Relaxed point defects in SnHfO4 (P2/c)

Each is one defect in a periodic cell, named by the atoms that it adds and removes. Nearby atoms may have rearranged, and its site needn't be the most stable one. Unless it was free, the lattice is the bulk crystal's, which may come from another functional.

O in place of one Hf atom (Hf15O65Sn16, charge -6), loosely relaxed in r2SCAN:
96
Lattice="9.657 -5.7399 0.0321 -9.657 -5.7399 -0.0321 0.2382 -5.7399 -10.467" pbc="T T T"
O -5.743 -9.263 -10.265
O 3.965 -11.936 -10.204
O -1.146 -14.936 -10.073
O -5.664 -12.065 -10.107
O -0.839 -12.095 -10.067
O -1.004 -9.203 -10.127
O -0.869 -6.352 -10.114
O 3.785 -9.134 -10.012
Sn 0.173 -16.223 -9.201
Hf -2.236 -13.308 -9.191
Sn 5.023 -10.573 -9.196
Sn 0.24 -10.522 -9.171
Hf -2.172 -7.632 -9.189
Hf 2.694 -7.499 -9.092
Sn -4.701 -10.35 -9.034
O -3.034 -9.338 -8.413
O 1.487 -9.111 -8.354
O 6.086 -12.204 -8.273
O -3.59 -12.095 -8.26
O 6.322 -9.237 -8.319
O 1.18 -6.393 -8.33
O 1.339 -14.991 -8.229
O 1.398 -11.664 -7.973
O -6.02 -11.184 -7.602
O -5.334 -8.797 -7.584
O -1.199 -13.703 -7.456
O -1.006 -5.138 -7.489
O -0.957 -10.875 -7.424
O 3.995 -10.875 -7.437
O 3.67 -8.135 -7.411
O -1.13 -7.991 -7.43
Hf 2.451 -9.817 -6.706
Hf -7.106 -9.409 -6.748
Sn -4.894 -6.951 -6.678
Sn 0.237 -12.529 -6.556
Hf -2.248 -9.613 -6.558
Hf 7.317 -9.636 -6.554
Sn 4.897 -6.754 -6.56
Sn 0.167 -6.691 -6.577
O 2.787 -13.149 -6.31
O 1.406 -8.091 -5.76
O 6.057 -10.873 -5.65
O -3.682 -10.839 -5.73
O -3.358 -7.978 -5.715
O 6.241 -7.988 -5.667
O 1.286 -5.191 -5.706
O 1.256 -10.965 -5.491
O -8.711 -8.357 -5.431
O -1.049 -12.095 -4.863
O 3.559 -9.314 -4.916
O -0.972 -6.351 -4.874
O -6.121 -9.332 -4.796
O -1.214 -9.233 -4.811
O 3.856 -6.448 -4.818
O -1.367 -3.569 -4.8
O -5.594 -6.433 -4.661
Hf -7.163 -7.639 -4.168
Sn -4.768 -10.539 -3.981
Sn 4.917 -10.494 -3.954
Hf 2.454 -7.722 -4.021
Hf -2.351 -7.548 -3.989
Sn 0.179 -4.682 -4.039
Sn 0.072 -10.547 -3.906
Hf 7.324 -7.638 -3.926
O 1.391 -9.253 -3.114
O -3.443 -9.212 -3.129
O 1.177 -6.355 -3.145
O 1.144 -12.154 -3.047
O 6.191 -9.196 -3.016
O 5.994 -6.359 -3.034
O -3.551 -6.274 -2.97
O 1.416 -3.478 -2.99
O -6.101 -7.922 -2.263
O -1.299 -7.92 -2.259
O 3.555 -7.933 -2.291
O -1.003 -5.051 -2.287
O -5.864 -5.017 -2.264
O -1.048 -10.821 -2.204
O 3.817 -5.045 -2.235
O -1.262 -2.214 -2.234
Hf -2.396 -9.51 -1.367
Sn -4.839 -6.581 -1.353
Sn 0.069 -6.623 -1.382
Sn 4.83 -6.687 -1.299
Hf -2.39 -3.878 -1.328
Hf 2.514 -3.784 -1.281
Sn 0.078 -0.96 -1.32
Hf 2.422 -9.41 -1.197
O 1.194 -8.01 -0.627
O 6.222 -7.954 -0.455
O -3.504 -7.921 -0.485
O 1.092 -5.02 -0.466
O 1.109 -10.839 -0.414
O -3.662 -5.096 -0.37
O 6.017 -5.068 -0.439
O 1.4 -2.182 -0.404

O in place of one Hf atom (Hf15O65Sn16, charge +3, atomic moments summing to 0.8 μB), loosely relaxed in r2SCAN:
96
Lattice="9.657 -5.7399 0.0321 -9.657 -5.7399 -0.0321 0.2382 -5.7399 -10.467" pbc="T T T"
O -1.088 -14.975 -10.064
O -5.67 -12.156 -10.1
O -1.154 -9.178 -10.091
O -0.935 -6.378 -10.117
O -0.766 -12.092 -10.015
O -5.948 -9.347 -9.982
O 3.722 -9.258 -10.033
O 3.419 -12.046 -9.815
Sn 0.194 -10.371 -9.262
Sn 0.155 -16.335 -9.191
Hf -2.159 -13.337 -9.173
Sn -4.585 -10.567 -9.173
Hf -2.255 -7.615 -9.169
Hf 2.625 -7.61 -9.159
O 2.577 -12.772 -9.141
Sn 5.066 -10.363 -9.04
O 1.722 -12.038 -8.437
O 1.492 -15.052 -8.327
O 6.001 -12.102 -8.3
O -3.319 -9.238 -8.273
O 1.526 -9.244 -8.274
O -3.488 -12.105 -8.232
O 6.413 -9.172 -8.216
O 1.262 -6.406 -8.246
O -1.035 -13.756 -7.454
O -5.739 -10.893 -7.47
O -0.778 -10.896 -7.52
O -1.158 -8.021 -7.463
O -0.963 -5.16 -7.471
O 3.927 -10.828 -7.389
O 3.698 -8.003 -7.426
O -5.916 -8.019 -7.312
Hf -7.093 -9.696 -6.592
Hf -2.232 -9.639 -6.557
Sn 0.131 -12.451 -6.478
Hf 2.567 -9.556 -6.502
Hf 7.456 -9.589 -6.482
Sn -4.596 -6.661 -6.517
Sn 0.122 -6.73 -6.541
Sn 4.998 -6.721 -6.507
O 1.573 -13.692 -5.814
O 1.257 -10.897 -5.662
O -3.333 -8.024 -5.7
O 6.332 -7.988 -5.655
O 1.201 -5.122 -5.654
O -3.591 -10.863 -5.645
O 6.095 -10.833 -5.609
O 1.443 -7.994 -5.632
O -0.988 -12.075 -4.839
O -6.087 -9.278 -4.824
O -1.183 -9.241 -4.825
O 3.622 -9.223 -4.765
O -5.778 -6.37 -4.849
O -1.007 -6.364 -4.841
O 3.847 -6.399 -4.799
O -1.154 -3.444 -4.803
Sn -4.752 -10.531 -3.956
Hf -7.121 -7.626 -3.973
Sn 0.116 -10.512 -3.902
Sn 4.921 -10.529 -3.901
Hf -2.324 -7.655 -3.939
Hf 2.478 -7.64 -3.885
Hf 7.345 -7.601 -3.905
Sn 0.091 -4.793 -3.936
O 1.391 -3.481 -3.08
O 1.161 -12.142 -3.046
O 1.443 -9.268 -3.026
O -3.464 -9.245 -3.048
O 6.178 -9.184 -3.043
O -3.641 -6.368 -3.038
O 1.131 -6.371 -3.022
O 6.014 -6.34 -3.003
O -1.061 -10.867 -2.228
O -6.085 -7.995 -2.24
O -1.32 -8.024 -2.175
O 3.764 -5.165 -2.173
O -5.848 -5.122 -2.218
O -1.083 -5.097 -2.236
O -1.306 -2.256 -2.193
O 3.446 -7.947 -2.022
Sn -0.053 -6.664 -1.355
Sn 4.895 -6.723 -1.37
Hf -2.442 -3.852 -1.358
Hf -2.413 -9.638 -1.317
Sn -4.765 -6.726 -1.334
Hf 2.45 -3.821 -1.347
Sn 0.016 -0.983 -1.338
Hf 2.484 -9.681 -1.211
O 1.229 -8.035 -0.532
O 1.092 -5.096 -0.454
O 1.084 -10.9 -0.399
O -3.488 -8.025 -0.41
O 6.063 -8.02 -0.394
O -3.672 -5.165 -0.405
O 1.315 -2.271 -0.424
O 5.785 -5.165 -0.317

O in place of one Hf atom (Hf15O65Sn16, charge +1, atomic moments summing to 2.5 μB), loosely relaxed in r2SCAN:
96
Lattice="9.657 -5.7399 0.0321 -9.657 -5.7399 -0.0321 0.2382 -5.7399 -10.467" pbc="T T T"
O -5.663 -12.15 -10.108
O -5.786 -9.291 -10.086
O -1.106 -9.188 -10.086
O -0.908 -6.367 -10.091
O -1.172 -15.02 -10.04
O -0.772 -12.122 -10.024
O 3.721 -9.241 -10.026
O 3.491 -12.02 -9.844
Sn 0.233 -10.424 -9.261
Sn 0.177 -16.285 -9.165
Hf -2.181 -13.355 -9.184
Sn -4.586 -10.547 -9.172
Hf -2.226 -7.618 -9.154
Hf 2.623 -7.58 -9.153
O 2.601 -12.763 -9.125
Sn 5.018 -10.418 -9.041
O 1.693 -12.002 -8.4
O 6.013 -12.125 -8.29
O -3.238 -9.28 -8.299
O 1.525 -9.233 -8.28
O 1.374 -15.03 -8.247
O -3.501 -12.107 -8.248
O 6.356 -9.186 -8.219
O 1.254 -6.409 -8.23
O -5.787 -10.942 -7.513
O -0.764 -10.897 -7.509
O -1.006 -5.173 -7.459
O -1.121 -13.718 -7.437
O -1.14 -8.022 -7.441
O 3.684 -8.016 -7.422
O 3.939 -10.826 -7.348
O -5.757 -8.185 -7.139
Hf -7.205 -9.653 -6.736
Hf -2.215 -9.634 -6.558
Sn 0.135 -12.468 -6.485
Hf 2.553 -9.566 -6.511
Hf 7.431 -9.58 -6.502
Sn -4.599 -6.651 -6.508
Sn 0.128 -6.714 -6.532
Sn 4.974 -6.71 -6.531
O 1.458 -13.734 -5.704
O -3.605 -10.845 -5.675
O -3.306 -8.009 -5.701
O 1.253 -10.896 -5.633
O 6.097 -10.827 -5.587
O 1.442 -8 -5.628
O 6.292 -7.977 -5.639
O 1.216 -5.14 -5.637
O -6.051 -9.227 -4.906
O -1.01 -12.06 -4.841
O -1.178 -9.239 -4.807
O 3.591 -9.234 -4.755
O -5.776 -6.361 -4.834
O -1.002 -6.364 -4.828
O 3.854 -6.392 -4.797
O -1.18 -3.449 -4.811
Sn -4.762 -10.511 -3.983
Hf -7.142 -7.62 -3.993
Sn 0.114 -10.513 -3.889
Sn 4.918 -10.511 -3.892
Hf -2.323 -7.638 -3.936
Hf 2.494 -7.622 -3.88
Hf 7.339 -7.605 -3.906
Sn 0.095 -4.774 -3.949
O -3.47 -9.238 -3.064
O 1.42 -3.495 -3.086
O 1.157 -12.132 -3.039
O 1.404 -9.227 -2.964
O 6.192 -9.186 -3.028
O -3.644 -6.362 -3.043
O 1.131 -6.362 -3.038
O 6.028 -6.317 -3.006
O -1.084 -5.088 -2.254
O -1.043 -10.845 -2.197
O -6.089 -8 -2.244
O -1.343 -8.01 -2.17
O 3.759 -5.159 -2.202
O -5.863 -5.138 -2.235
O -1.28 -2.238 -2.2
O 3.551 -7.991 -2.13
Sn -0.047 -6.652 -1.364
Sn 4.889 -6.731 -1.37
Hf -2.432 -9.632 -1.313
Sn -4.775 -6.714 -1.34
Hf -2.418 -3.843 -1.337
Hf 2.455 -3.824 -1.332
Sn 0.036 -0.97 -1.308
Hf 2.556 -9.653 -1.134
O 1.108 -8.188 -0.732
O 1.075 -5.09 -0.49
O 1.14 -10.943 -0.357
O -3.511 -8.025 -0.429
O 6.131 -7.98 -0.404
O -3.644 -5.172 -0.413
O 1.327 -2.277 -0.419
O 5.767 -5.163 -0.328

O in place of one Hf atom (Hf15O65Sn16, charge -1, atomic moments summing to 0.9 μB), loosely relaxed in r2SCAN:
96
Lattice="9.657 -5.7399 0.0321 -9.657 -5.7399 -0.0321 0.2382 -5.7399 -10.467" pbc="T T T"
O 3.871 -11.78 -10.28
O -1.135 -14.993 -10.056
O -5.668 -12.129 -10.073
O -5.775 -9.267 -10.089
O -1.121 -9.214 -10.065
O -0.878 -6.399 -10.089
O -0.802 -12.13 -9.992
O 3.777 -9.137 -10.025
Sn 0.171 -16.297 -9.185
Hf -2.206 -13.387 -9.189
Sn -4.597 -10.534 -9.191
Sn 0.195 -10.468 -9.234
Sn 5.033 -10.504 -9.18
Hf -2.229 -7.626 -9.187
Hf 2.616 -7.591 -9.187
O 2.635 -12.992 -8.51
O 6.033 -12.158 -8.279
O -3.523 -12.115 -8.264
O -3.276 -9.262 -8.294
O 1.53 -9.292 -8.309
O 6.35 -9.245 -8.257
O 1.243 -6.428 -8.236
O 1.324 -15.103 -8.148
O 1.657 -12.142 -8.041
O 3.422 -13.52 -7.453
O -0.795 -10.908 -7.481
O -5.751 -10.825 -7.477
O -1.016 -5.185 -7.463
O -1.145 -13.727 -7.419
O 3.967 -10.776 -7.414
O -1.148 -8.03 -7.449
O 3.647 -7.974 -7.427
Hf -7.222 -9.663 -6.643
Hf -2.222 -9.63 -6.575
Sn 0.135 -12.498 -6.451
Hf 2.56 -9.587 -6.54
Hf 7.405 -9.594 -6.508
Sn 0.12 -6.721 -6.539
Sn 4.962 -6.702 -6.548
Sn -4.649 -6.602 -6.542
O -3.581 -10.862 -5.687
O -3.391 -7.997 -5.743
O 1.435 -8.013 -5.673
O 6.287 -7.979 -5.654
O 1.415 -13.791 -5.614
O 1.231 -10.882 -5.639
O 6.074 -10.831 -5.574
O 1.206 -5.161 -5.614
O -6.021 -9.207 -4.918
O -5.824 -6.377 -4.873
O -1.016 -12.081 -4.819
O -1.206 -9.237 -4.833
O 3.631 -9.227 -4.826
O -1.002 -6.373 -4.833
O 3.841 -6.384 -4.847
O -1.193 -3.493 -4.806
Sn -4.749 -10.517 -4.013
Hf -2.347 -7.628 -3.955
Sn 0.128 -10.512 -3.909
Sn 4.867 -10.518 -3.873
Hf -7.127 -7.689 -3.926
Hf 2.49 -7.657 -3.898
Hf 7.313 -7.618 -3.895
Sn 0.097 -4.792 -3.895
O 1.157 -12.161 -3.055
O -3.438 -9.243 -3.11
O 1.436 -9.247 -3.081
O -3.675 -6.376 -3.059
O 6.214 -9.229 -3.039
O 1.162 -6.372 -3.028
O 6.002 -6.359 -3.014
O 1.438 -3.537 -3.016
O 3.803 -5.096 -2.299
O -1.014 -10.844 -2.213
O -6.08 -8.026 -2.201
O -1.314 -7.969 -2.226
O 3.58 -7.977 -2.204
O -5.891 -5.123 -2.225
O -1.057 -5.13 -2.202
O -1.266 -2.251 -2.207
Hf -2.381 -9.591 -1.357
Sn -4.816 -6.682 -1.337
Sn 0.038 -6.73 -1.304
Sn 4.848 -6.682 -1.304
Hf -2.402 -3.858 -1.342
Sn 0.065 -0.978 -1.323
Hf 2.519 -3.953 -1.244
Hf 2.439 -9.452 -1.1
O 1.198 -8.076 -0.529
O -3.489 -7.978 -0.46
O 1.138 -10.931 -0.361
O 6.164 -7.978 -0.43
O -3.652 -5.159 -0.421
O 1.058 -5.093 -0.423
O 5.991 -5.106 -0.4
O 1.334 -2.299 -0.433

O in place of one Hf atom (Hf15O65Sn16, charge -3, atomic moments summing to 0.9 μB), loosely relaxed in r2SCAN:
96
Lattice="9.657 -5.7399 0.0321 -9.657 -5.7399 -0.0321 0.2382 -5.7399 -10.467" pbc="T T T"
O -1.14 -14.997 -10.057
O -5.668 -12.109 -10.093
O -5.732 -9.296 -10.15
O -0.85 -6.421 -10.063
O -0.827 -12.149 -9.996
O -1.129 -9.26 -10.041
O 3.789 -9.088 -9.975
Sn 0.174 -16.268 -9.18
Hf -2.211 -13.391 -9.183
Sn -4.592 -10.545 -9.181
Sn 5.005 -10.532 -9.19
Hf -2.23 -7.649 -9.196
Hf 2.603 -7.552 -9.169
Sn 0.217 -10.532 -9.136
O 3.366 -13.21 -8.553
O -3.566 -12.156 -8.276
O 6.054 -12.145 -8.294
O 6.347 -9.264 -8.265
O -3.314 -9.241 -8.285
O 1.429 -9.089 -8.334
O 1.312 -15.045 -8.158
O 1.258 -6.345 -8.218
O 1.422 -11.639 -7.913
O -5.785 -10.865 -7.495
O -1.013 -5.167 -7.457
O -1.162 -13.711 -7.416
O -1.013 -10.858 -7.445
O 4.004 -10.784 -7.4
O -1.187 -7.987 -7.434
O 3.611 -8.01 -7.424
O -5.928 -7.992 -7.344
Hf 2.427 -9.736 -6.674
Hf -7.227 -9.63 -6.667
Sn 4.926 -6.748 -6.559
Sn 0.174 -12.419 -6.537
Hf -2.263 -9.589 -6.541
Hf 7.407 -9.578 -6.521
Sn 0.124 -6.714 -6.548
Sn -4.619 -6.604 -6.525
O -3.618 -10.872 -5.717
O -3.376 -7.964 -5.676
O 1.397 -8.044 -5.702
O 1.436 -13.749 -5.64
O 6.085 -10.825 -5.564
O 6.277 -7.987 -5.647
O 1.211 -5.155 -5.613
O 1.198 -10.849 -5.508
O 3.569 -9.28 -4.892
O -6.041 -9.226 -4.918
O 3.833 -6.417 -4.858
O -1.004 -12.114 -4.828
O -1.229 -9.246 -4.79
O -5.821 -6.394 -4.848
O -0.993 -6.375 -4.832
O -1.192 -3.513 -4.801
Sn -4.743 -10.517 -4.05
Hf 2.472 -7.717 -3.965
Sn 0.091 -10.531 -3.865
Sn 4.834 -10.503 -3.891
Hf -7.143 -7.716 -3.919
Hf -2.33 -7.609 -3.92
Hf 7.337 -7.637 -3.907
Sn 0.118 -4.802 -3.889
O 1.421 -9.267 -3.053
O -3.434 -9.249 -3.105
O -3.686 -6.368 -3.053
O 1.146 -12.186 -3.024
O 6.209 -9.245 -3.038
O 1.16 -6.409 -3.041
O 6.017 -6.364 -3.046
O 1.449 -3.565 -2.994
O 3.807 -5.09 -2.39
O -1.03 -10.871 -2.178
O -6.069 -8.05 -2.195
O -1.301 -7.973 -2.2
O 3.581 -7.992 -2.246
O -5.907 -5.122 -2.231
O -1.077 -5.148 -2.225
O -1.265 -2.265 -2.197
Hf -2.396 -9.59 -1.351
Sn 4.832 -6.666 -1.354
Sn -4.827 -6.687 -1.344
Sn 0.051 -6.714 -1.283
Hf -2.395 -3.868 -1.33
Sn 0.076 -1.005 -1.296
Hf 2.576 -4.022 -1.176
Hf 2.435 -9.45 -1.126
O 1.213 -8.074 -0.533
O -3.5 -7.988 -0.465
O 1.141 -10.923 -0.36
O 6.15 -7.969 -0.447
O -3.647 -5.175 -0.421
O 6.023 -5.136 -0.396
O 1 -5.049 -0.435
O 1.375 -2.293 -0.441
O 3.572 -5.838 -0.014

O in place of one Hf atom (Hf15O65Sn16, charge -5, atomic moments summing to 0.9 μB), loosely relaxed in r2SCAN:
96
Lattice="9.657 -5.7399 0.0321 -9.657 -5.7399 -0.0321 0.2382 -5.7399 -10.467" pbc="T T T"
O 3.946 -11.918 -10.236
O -5.755 -9.294 -10.183
O -1.141 -14.967 -10.081
O -5.658 -12.119 -10.122
O -0.841 -12.118 -10.061
O -1.06 -9.231 -10.093
O -0.861 -6.383 -10.1
O 3.769 -9.155 -10.032
Sn 0.188 -16.239 -9.206
Hf -2.224 -13.358 -9.212
Sn 5.018 -10.576 -9.21
Sn -4.621 -10.501 -9.164
Sn 0.217 -10.53 -9.166
Hf -2.204 -7.629 -9.189
Hf 2.652 -7.558 -9.151
O -3.177 -9.306 -8.363
O 1.46 -9.109 -8.355
O -3.572 -12.141 -8.283
O 6.11 -12.146 -8.265
O 6.321 -9.25 -8.319
O 1.232 -6.377 -8.313
O 1.347 -14.999 -8.236
O 1.371 -11.663 -7.972
O -5.876 -11.004 -7.57
O -1.203 -13.714 -7.459
O -5.356 -8.517 -7.469
O -0.992 -5.138 -7.49
O -1 -10.856 -7.434
O 3.984 -10.822 -7.44
O 3.641 -8.063 -7.429
O -1.146 -7.983 -7.442
Hf -7.107 -9.414 -6.757
Hf 2.436 -9.779 -6.699
Sn 0.179 -12.484 -6.565
Hf 7.34 -9.621 -6.563
Sn -4.79 -6.766 -6.586
Sn 0.173 -6.683 -6.584
Sn 4.909 -6.732 -6.566
Hf -2.264 -9.581 -6.541
O 2.81 -13.172 -6.403
O -3.664 -10.835 -5.72
O 1.402 -8.075 -5.746
O 6.247 -7.987 -5.673
O -3.332 -7.944 -5.681
O 1.275 -5.158 -5.701
O 6.041 -10.862 -5.646
O 1.25 -10.944 -5.506
O -8.673 -8.255 -5.463
O -1.051 -12.082 -4.859
O 3.564 -9.297 -4.918
O -0.964 -6.355 -4.873
O -6.117 -9.318 -4.803
O -1.204 -9.236 -4.804
O 3.853 -6.441 -4.831
O -1.335 -3.563 -4.811
O -5.658 -6.383 -4.672
Hf -7.164 -7.659 -4.139
Sn -4.764 -10.538 -3.991
Hf 2.464 -7.722 -4.006
Hf -2.319 -7.562 -3.961
Sn 0.165 -4.723 -4.017
Sn 0.09 -10.543 -3.899
Sn 4.896 -10.472 -3.923
Hf 7.329 -7.633 -3.935
O 1.409 -9.26 -3.095
O -3.439 -9.221 -3.126
O 1.18 -6.367 -3.12
O 1.15 -12.162 -3.047
O 6.201 -9.203 -3.025
O 5.998 -6.366 -3.039
O -3.579 -6.297 -3.003
O 1.405 -3.497 -3.005
O -6.118 -7.959 -2.273
O 3.569 -7.961 -2.279
O -1.019 -5.084 -2.283
O 3.815 -5.066 -2.259
O -1.043 -10.844 -2.209
O -1.285 -7.947 -2.235
O -5.858 -5.035 -2.234
O -1.266 -2.233 -2.232
Hf -2.395 -9.549 -1.375
Sn 0.07 -6.652 -1.359
Sn -4.839 -6.641 -1.386
Sn 4.836 -6.695 -1.31
Hf -2.374 -3.874 -1.339
Hf 2.5 -3.848 -1.292
Sn 0.072 -0.969 -1.328
Hf 2.437 -9.42 -1.163
O 1.207 -8.028 -0.602
O -3.51 -7.957 -0.5
O 6.204 -7.977 -0.454
O 1.065 -5.033 -0.46
O 1.122 -10.868 -0.414
O -3.645 -5.144 -0.411
O 6.024 -5.099 -0.438
O 1.37 -2.228 -0.435

O in place of one Sn atom (Hf16O65Sn15, charge +2, atomic moments summing to 3.3 μB), loosely relaxed in r2SCAN:
96
Lattice="9.657 -5.7399 0.0321 -9.657 -5.7399 -0.0321 0.2382 -5.7399 -10.467" pbc="T T T"
O -0.91 -6.444 -10.156
O -1.057 -14.857 -10.061
O -5.741 -12.064 -10.103
O -0.859 -12.128 -10.088
O 3.983 -12.071 -10.077
O -1.119 -9.269 -10.042
O -5.984 -9.206 -10.019
O 3.745 -9.219 -10.048
Hf -2.237 -13.282 -9.163
Hf 2.683 -13.254 -9.223
Sn -4.63 -10.477 -9.17
Sn 0.201 -10.531 -9.163
Hf 2.668 -7.693 -9.235
Hf -2.147 -7.587 -9.205
Sn 5.065 -10.497 -9.148
O -8.743 -10.703 -8.827
O 1.266 -12.169 -8.256
O -3.59 -12.077 -8.259
O -8.222 -9.641 -8.288
O -3.336 -9.207 -8.28
O 1.486 -9.194 -8.285
O 6.37 -9.204 -8.315
O 6.137 -12.075 -8.22
O 1.373 -6.182 -8.176
O -0.941 -10.871 -7.471
O 3.872 -10.867 -7.492
O -5.772 -10.813 -7.465
O -6.073 -8.023 -7.468
O -1.171 -13.734 -7.415
O -1.132 -7.991 -7.432
O 3.65 -7.967 -7.438
O -1.088 -5.246 -7.319
Hf -2.279 -9.6 -6.568
Sn -4.701 -6.71 -6.578
Sn 0.139 -12.439 -6.532
Hf 2.561 -9.601 -6.547
Hf 7.308 -9.522 -6.507
Sn 4.94 -6.669 -6.532
Hf -6.998 -9.619 -6.389
Sn 0.07 -6.732 -6.441
O 1.467 -13.757 -5.682
O 6.006 -10.834 -5.651
O -3.391 -7.979 -5.68
O 1.46 -7.961 -5.686
O 1.138 -5.085 -5.661
O -3.612 -10.846 -5.648
O 1.22 -10.846 -5.644
O 6.219 -7.968 -5.636
O -5.846 -6.354 -4.887
O -1.003 -12.098 -4.843
O -5.995 -9.206 -4.755
O -1.221 -9.221 -4.82
O 3.604 -9.204 -4.815
O 3.786 -6.287 -4.847
O -1.24 -3.488 -4.83
O -0.993 -6.386 -4.736
Sn -4.699 -10.531 -3.92
Sn 0.08 -10.509 -3.93
Sn 4.908 -10.516 -3.936
Hf -7.178 -7.566 -3.925
Hf -2.355 -7.641 -3.915
Hf 2.497 -7.599 -3.94
Hf 7.334 -7.63 -3.908
Sn 0.045 -4.758 -3.904
O 1.394 -9.203 -3.056
O 1.395 -3.491 -3.069
O 1.106 -12.13 -3.044
O -3.433 -9.23 -3.036
O 6.199 -9.23 -3.038
O -3.68 -6.36 -3.044
O 6.025 -6.353 -3.001
O 1.188 -6.333 -3.012
O -5.885 -5.105 -2.263
O -1.009 -10.819 -2.199
O -6.127 -7.973 -2.206
O -1.277 -7.997 -2.157
O 3.581 -7.951 -2.198
O -1.044 -5.107 -2.192
O 3.816 -5.112 -2.191
O -1.293 -2.287 -2.223
Hf 2.509 -9.517 -1.356
Hf 2.43 -3.878 -1.35
Hf -2.387 -9.605 -1.317
Sn -4.805 -6.687 -1.336
Sn 0.038 -6.694 -1.324
Sn 4.91 -6.688 -1.309
Hf -2.413 -3.863 -1.318
Sn -0.033 -0.993 -1.303
O -8.324 -5.306 -0.593
O -3.525 -7.977 -0.432
O 1.313 -8.023 -0.408
O 6.124 -8.015 -0.401
O 1.147 -5.15 -0.372
O -3.75 -5.116 -0.404
O 5.955 -5.108 -0.365
O 1.316 -2.289 -0.445

O in place of one Sn atom (Hf16O65Sn15, charge -2, atomic moments summing to 1.8 μB), loosely relaxed in r2SCAN:
96
Lattice="9.657 -5.7399 0.0321 -9.657 -5.7399 -0.0321 0.2382 -5.7399 -10.467" pbc="T T T"
O -0.976 -6.47 -10.195
O -5.63 -12.112 -10.058
O 3.96 -12.084 -10.062
O -5.905 -9.202 -10.075
O -0.962 -14.998 -10.046
O -0.86 -12.166 -10.047
O -1.107 -9.267 -10.032
O 3.758 -9.223 -10.03
O -0.245 -15.861 -9.444
Sn -4.634 -10.477 -9.179
Sn 0.211 -10.524 -9.154
Hf -2.167 -7.57 -9.151
Hf 2.592 -13.403 -9.113
Hf -2.286 -13.262 -9.096
Sn 5.022 -10.523 -9.145
Hf 2.565 -7.538 -9.148
O -3.317 -9.232 -8.282
O 1.518 -9.235 -8.295
O 6.388 -9.223 -8.326
O 1.589 -14.821 -8.201
O -3.547 -12.058 -8.223
O 1.291 -12.063 -8.243
O 6.094 -12.095 -8.241
O 1.388 -6.425 -8.152
O -0.957 -10.874 -7.467
O -5.741 -10.841 -7.469
O -1.168 -13.715 -7.444
O 3.913 -10.821 -7.418
O -5.933 -7.963 -7.422
O -1.138 -8.031 -7.416
O 3.703 -7.997 -7.421
O -1.116 -5.236 -7.268
Sn 0.158 -12.441 -6.558
Hf -7.15 -9.598 -6.63
Hf -2.269 -9.588 -6.558
Hf 2.554 -9.556 -6.557
Sn 0.159 -6.643 -6.599
Hf 7.413 -9.618 -6.534
Sn -4.673 -6.673 -6.545
Sn 4.936 -6.681 -6.504
O 1.212 -10.836 -5.662
O -3.354 -7.965 -5.667
O 1.433 -7.984 -5.657
O 1.439 -13.712 -5.64
O -3.626 -10.838 -5.639
O 6.038 -10.836 -5.587
O 6.247 -7.956 -5.628
O 1.217 -5.094 -5.597
O -1.013 -12.102 -4.87
O -1.233 -9.252 -4.79
O -6.046 -9.219 -4.824
O 3.602 -9.233 -4.795
O -5.815 -6.365 -4.83
O -0.939 -6.403 -4.772
O 3.806 -6.373 -4.81
O -1.221 -3.487 -4.795
Sn -4.798 -10.537 -3.961
Hf -7.144 -7.65 -3.951
Hf -2.293 -7.598 -3.951
Sn 0.1 -10.549 -3.942
Sn 4.904 -10.516 -3.893
Hf 2.473 -7.645 -3.911
Hf 7.324 -7.619 -3.911
Sn 0.091 -4.78 -3.912
O 1.119 -12.167 -3.087
O -3.482 -9.234 -3.087
O 1.381 -9.245 -3.063
O 6.218 -9.225 -3.025
O -3.643 -6.381 -3.021
O 1.167 -6.369 -2.993
O 5.998 -6.339 -2.987
O 1.404 -3.506 -3.022
O -1.064 -10.837 -2.249
O -6.086 -7.981 -2.186
O -1.292 -8.018 -2.164
O 3.568 -7.975 -2.214
O -5.84 -5.107 -2.219
O -1.055 -5.115 -2.201
O 3.786 -5.099 -2.193
O -1.272 -2.246 -2.207
Hf -2.474 -9.647 -1.459
Hf 2.409 -9.62 -1.278
Sn -4.773 -6.695 -1.308
Sn 0.025 -6.701 -1.306
Sn 4.839 -6.712 -1.282
Hf 2.448 -3.851 -1.258
Hf -2.385 -3.817 -1.305
Sn 0.039 -0.938 -1.278
O 1.268 -10.984 -0.597
O -3.423 -8.014 -0.43
O 1.324 -7.987 -0.44
O 6.134 -8.009 -0.399
O -3.681 -5.135 -0.386
O 1.089 -5.118 -0.398
O 5.942 -5.095 -0.393
O 1.321 -2.292 -0.424
